Relaxed crystal structures

Sc3MoO7 (C2221), relaxed in r2SCAN+U:
{"group": "C222_1", "cell": {"a": 7.177, "b": 9.969, "c": 7.013}, "sites": [["Sc", "4a", 0.0437, 0, 0], ["Sc", "8c", 0.2298, 0.2653, 0.7571], ["Mo", "4a", 0.5055, 0, 0], ["O", "4b", 0, 0.1299, 0.25], ["O", "4b", 0, 0.5872, 0.25], ["O", "4b", 0, 0.8596, 0.25], ["O", "8c", 0.188, 0.3685, 0.0436], ["O", "8c", 0.2114, 0.3763, 0.4702]]}

Sc3MoO6 (Ia-3), relaxed in r2SCAN+U:
{"group": "Ia-3", "cell": {"a": 9.866}, "sites": [["Mo", "8b", 0.25, 0.25, 0.25], ["Sc", "24d", 0.9661, 0, 0.25], ["O", "48e", 0.3932, 0.1515, 0.3806]]}

Al3MoO6 (R3), relaxed in r2SCAN+U:
{"group": "R3", "cell": {"a": 4.942, "c": 13.344}, "sites": [["Mo", "3a", 0, 0, 0.352], ["Al", "3a", 0, 0, 0.1461], ["Al", "3a", 0, 0, 0.6462], ["Al", "3a", 0, 0, 0.8486], ["O", "9b", 0.3169, -0.008, 0.2449], ["O", "9b", 0.692, -0.038, 0.7512]]}

MoO(OH) (Pnma), relaxed in r2SCAN+U:
{"group": "Pbnm", "cell": {"a": 4.609, "b": 10.573, "c": 3.221}, "sites": [["Mo", "4c", 0.0576, 0.8621, 0.25], ["O", "4c", 0.6736, 0.1915, 0.25], ["O", "4c", 0.2075, 0.0592, 0.25], ["H", "4c", 0.4088, 0.0978, 0.25]]}

Mo2P2O7 (C2/c), relaxed in r2SCAN+U:
{"group": "C2/c", "cell": {"a": 7.465, "b": 8.82, "c": 10.16, "beta": 112.84}, "sites": [["Mo", "8f", 0.977, 0.3094, 0.5049], ["P", "8f", 0.1773, 0.0129, 0.2157], ["O", "4e", 0, 0.0801, 0.25], ["O", "8f", 0.3512, 1.0047, 0.3617], ["O", "8f", 0.2102, 0.1312, 0.12], ["O", "8f", 0.1311, 0.8569, 0.155]]}

MoB2O4 (I-42d), relaxed in r2SCAN+U:
{"group": "I-42d", "cell": {"a": 12.009, "c": 5.866}, "sites": [["Mo", "4b", 0, 0, 0.5], ["Mo", "8d", 0.0788, 0.25, 0.125], ["B", "16e", 0.1854, 0.1507, 0.6942], ["B", "8d", 0.5006, 0.25, 0.125], ["O", "16e", 0.1693, 0.0685, 0.5062], ["O", "8d", 0.2554, 0.25, 0.125], ["O", "8d", 0.9032, 0.25, 0.125], ["O", "16e", 0.0731, 0.1837, 0.7783]]}

MoP2O6 (C2/c), relaxed in r2SCAN+U:
{"group": "C2/c", "cell": {"a": 15.764, "b": 8.318, "c": 10.601, "beta": 131.49}, "sites": [["Mo", "4e", 0, 0.0623, 0.25], ["Mo", "4d", 0.25, 0.25, 0.5], ["P", "8f", 0.0027, 0.2654, 0.9742], ["P", "8f", 0.186, 0.5006, 0.1889], ["O", "8f", 0.9983, 0.2503, 0.1102], ["O", "8f", 0, 0.1214, 0.8909], ["O", "8f", 0.2524, 0.5845, 0.1555], ["O", "8f", 0.2527, 0.4278, 0.3586], ["O", "8f", 0.1116, 0.3689, 0.0433], ["O", "8f", 0.9033, 0.3831, 0.8321]]}

Mo7(PO4)6 (P-1), relaxed in r2SCAN+U:
{"group": "P-1", "cell": {"a": 8.565, "b": 9.721, "c": 6.512, "alpha": 109.49, "beta": 99.79, "gamma": 109.04}, "sites": [["Mo", "1a", 0, 0, 0], ["Mo", "2i", 0.8593, 0.349, 0.3284], ["Mo", "2i", 0.4702, 0.1122, 0.3843], ["Mo", "2i", 0.7102, 0.531, 0.0477], ["P", "2i", 0.5969, 0.8355, 0.0938], ["P", "2i", 0.2466, 0.3597, 0.3952], ["P", "2i", 0.1449, 0.7513, 0.215], ["O", "2i", 0.0493, 0.2445, 0.2763], ["O", "2i", 0.5577, 0.9246, 0.3147], ["O", "2i", 0.3112, 0.4542, 0.2612], ["O", "2i", 0.3465, 0.2646, 0.437], ["O", "2i", 0.2449, 0.7392, 0.4284], ["O", "2i", 0.5481, 0.6621, 0.0794], ["O", "2i", 0.7838, 0.9131, 0.1157], ["O", "2i", 0.5272, 0.1663, 0.109], ["O", "2i", 0.8423, 0.3728, 1.0032], ["O", "2i", 0.2272, 0.9173, 0.218], ["O", "2i", 0.9581, 0.7126, 0.2059], ["O", "2i", 0.2696, 0.4887, 0.6335]]}

Mo2SiO4 (Fddd), relaxed in r2SCAN+U:
{"group": "Fddd", "origin": 2, "cell": {"a": 5.94, "b": 11.849, "c": 9.809}, "sites": [["Mo", "16g", 0.125, 0.125, 0.4873], ["Si", "8a", 0.125, 0.125, 0.125], ["O", "32h", 0.9655, 0.0512, 0.2278]]}

Mo3(P2O7)2 (P-1), relaxed in r2SCAN+U:
{"group": "P-1", "cell": {"a": 5.06, "b": 6.997, "c": 7.973, "alpha": 91.23, "beta": 85.04, "gamma": 76.55}, "sites": [["Mo", "1e", 0.5, 0.5, 0], ["Mo", "1a", 0, 0, 0], ["Mo", "1h", 0.5, 0.5, 0.5], ["P", "2i", 0.1266, 0.2984, 0.2677], ["P", "2i", 0.4804, 0.901, 0.2546], ["O", "2i", 0.0538, 0.2752, 0.0878], ["O", "2i", 0.8951, 0.3854, 0.3938], ["O", "2i", 0.3571, 0.4123, 0.2609], ["O", "2i", 0.2436, 0.0826, 0.33], ["O", "2i", 0.3576, 0.8161, 0.1038], ["O", "2i", 0.7255, 0.9799, 0.2033], ["O", "2i", 0.5265, 0.7603, 0.3923]]}

Mo3(P2O7)2 (P-1), relaxed in r2SCAN:
{"group": "P-1", "cell": {"a": 5.067, "b": 6.948, "c": 7.93, "alpha": 91.48, "beta": 84.48, "gamma": 76.87}, "sites": [["Mo", "1e", 0.5, 0.5, 0], ["Mo", "1a", 0, 0, 0], ["Mo", "1h", 0.5, 0.5, 0.5], ["P", "2i", 0.1269, 0.3016, 0.2653], ["P", "2i", 0.4738, 0.9023, 0.2551], ["O", "2i", 0.0617, 0.2746, 0.0838], ["O", "2i", 0.8914, 0.394, 0.389], ["O", "2i", 0.36, 0.4147, 0.2597], ["O", "2i", 0.2375, 0.0861, 0.3311], ["O", "2i", 0.3517, 0.8145, 0.1041], ["O", "2i", 0.7198, 0.9814, 0.2021], ["O", "2i", 0.515, 0.7637, 0.3954]]}

Mo3(P2O7)2 (P-1), relaxed in r2SCAN+U:
{"group": "P-1", "cell": {"a": 4.826, "b": 6.971, "c": 8.354, "alpha": 88.46, "beta": 92.82, "gamma": 109.53}, "sites": [["Mo", "1c", 0, 0.5, 0], ["Mo", "1a", 0, 0, 0], ["Mo", "1g", 0, 0.5, 0.5], ["P", "2i", 0.3778, 0.2817, 0.2879], ["P", "2i", 0.4426, 0.8616, 0.2404], ["O", "2i", 0.2381, 0.2894, 0.115], ["O", "2i", 0.1745, 0.2869, 0.4156], ["O", "2i", 0.6901, 0.4292, 0.2963], ["O", "2i", 0.3976, 0.0583, 0.3057], ["O", "2i", 0.2506, 0.812, 0.08], ["O", "2i", 0.7604, 0.9052, 0.2057], ["O", "2i", 0.3262, 0.6968, 0.3606]]}

Mo3(P2O7)2 (P1), relaxed in r2SCAN+U:
{"group": "P1", "cell": {"a": 4.936, "b": 7.503, "c": 8.08, "alpha": 92.07, "beta": 87.74, "gamma": 113.11}, "sites": [["Mo", "1a", 0.116, 0.507, 0.97], ["Mo", "1a", 0.0922, 0.0019, -0.0568], ["Mo", "1a", 1.1043, 0.49, 0.4489], ["P", "1a", 0.5175, 0.2783, 0.2316], ["P", "1a", 0.692, 0.2053, 0.7253], ["P", "1a", 0.496, 0.8823, 0.2019], ["P", "1a", 0.6604, 0.6021, 0.7001], ["O", "1a", 0.3832, 0.2602, 0.0625], ["O", "1a", 0.8288, 0.2265, 0.5545], ["O", "1a", 0.3799, 0.3537, 0.3691], ["O", "1a", 0.91, 0.207, 0.8614], ["O", "1a", 0.857, 0.3982, 0.2162], ["O", "1a", 0.3967, 0.0417, 0.7434], ["O", "1a", 0.4529, 0.0638, 0.2859], ["O", "1a", 0.6535, 0.4039, 0.7758], ["O", "1a", 0.2846, 0.8175, 0.0516], ["O", "1a", 0.8367, 0.6369, 0.5408], ["O", "1a", 0.8143, 0.9478, 0.1494], ["O", "1a", 0.3314, 0.5669, 0.6879], ["O", "1a", 0.4022, 0.7293, 0.3287], ["O", "1a", 0.7877, 0.7463, 0.8398]]}
